Relaxed structures from a DFT study of the reaction SiCl4(g) → SiCl3* + Cl* (dissociative adsorption) at two neighbouring top atoms (bare C and bare C) on otherwise H-covered 4H-SiC(000-1)

They can include metastable forms and reference structures, such as a clean host or a free molecule. Learned potentials proposed many of the starting structures, and made any amorphous part.

A slab (C48Cl4H22Si49, net moment 2 μB), relaxed in r2SCAN+rVV10 with the first 36 atoms held:
123
Lattice="10.6518 0 0 -5.3259 9.2247 0 0 0 27.5" pbc="T T F"
H 3.551 0 6
H 8.877 0 6
H 0.888 1.538 6
H 6.213 1.538 6
H -1.775 3.075 6
H 3.551 3.075 6
H 0.888 4.612 6
H 6.213 4.612 6
H -1.775 6.15 6
H 3.551 6.15 6
H -4.438 7.687 6
H 0.888 7.687 6
Si 3.551 0 7.49
Si 8.877 0 7.49
Si 0.888 1.538 7.49
Si 6.213 1.538 7.49
Si -1.775 3.075 7.49
Si 3.551 3.075 7.49
Si 0.888 4.612 7.49
Si 6.213 4.612 7.49
Si -1.775 6.15 7.49
Si 3.551 6.15 7.49
Si -4.438 7.687 7.49
Si 0.888 7.687 7.49
C 0 0 8.117
C 5.326 0 8.117
C 2.663 1.538 8.117
C 7.989 1.538 8.117
C 0 3.075 8.117
C 5.326 3.075 8.117
C -2.663 4.612 8.117
C 2.663 4.612 8.117
C 0 6.15 8.117
C 5.326 6.15 8.117
C -2.663 7.687 8.117
C 2.663 7.687 8.117
Si 0 0 10.007
Si 5.325 0 10.008
Si 2.664 1.537 10.009
Si 7.99 1.537 10.007
Si 0 3.076 10.007
Si 5.325 3.075 10.008
Si -2.663 4.612 10.007
Si 2.663 4.612 10.008
Si 5.325 6.149 10.007
Si 0 6.15 10.007
Si -2.663 7.687 10.008
Si 2.663 7.688 10.007
C 3.55 -0.001 10.644
C 8.877 0 10.642
C 0.886 1.538 10.64
C 6.215 1.537 10.639
C -1.775 3.075 10.642
C 3.55 3.076 10.644
C 0.887 4.613 10.642
C 6.214 4.612 10.641
C -1.776 6.149 10.64
C 3.55 6.15 10.641
C 0.888 7.687 10.641
C 6.213 7.686 10.641
Si 8.876 0 12.526
Si 0.882 1.538 12.523
Si 6.22 1.538 12.522
Si -1.776 3.075 12.526
Si 3.55 3.079 12.532
Si 0.885 4.614 12.525
Si 6.216 4.614 12.525
Si -1.776 6.146 12.523
Si 3.55 6.153 12.525
Si 0.891 7.685 12.524
Si 6.211 7.686 12.524
Si -1.776 9.221 12.532
C 1.766 0 13.148
C 4.447 1.538 13.137
C 1.767 3.074 13.15
C 4.442 4.621 13.149
C -0.883 7.678 13.147
C 9.761 1.538 13.157
C 7.102 3.076 13.157
C -0.889 4.611 13.156
C 1.776 6.148 13.157
C -3.549 6.151 13.155
C 4.437 7.688 13.156
C 1.776 9.223 13.155
Si 9.76 1.537 15.049
Si 7.101 3.076 15.049
Si -0.89 4.61 15.047
Si 1.777 6.148 15.049
Si -3.549 6.152 15.047
Si 4.437 7.689 15.047
Si 1.776 9.223 15.046
Si 1.761 0.001 15.052
Si 4.452 1.535 15.056
Si 1.763 3.073 15.055
Si 4.445 4.626 15.054
Si -0.881 7.672 15.051
C 3.552 3.077 15.493
C -1.776 9.218 15.486
C 8.875 0 15.644
C 6.221 1.536 15.648
C 8.875 3.075 15.645
C 0.884 4.614 15.646
C 6.218 4.616 15.645
C -1.776 6.145 15.648
C 3.55 6.155 15.647
C 0.891 7.685 15.647
C 6.21 7.685 15.647
C 0.881 1.537 15.653
H 8.874 -0.001 16.745
H 6.227 1.532 16.748
H -1.776 3.075 16.746
H 0.875 4.616 16.746
H 6.219 4.62 16.745
H -1.778 6.142 16.748
H 3.553 6.161 16.747
H 0.893 7.687 16.748
H 6.208 7.683 16.747
H 0.879 1.537 16.753
Cl 3.594 0.954 18.646
Cl 2.906 4.175 18.939
Cl 6.017 3.11 19.279
Si 4.068 2.662 19.611
Cl 3.776 2.432 21.6
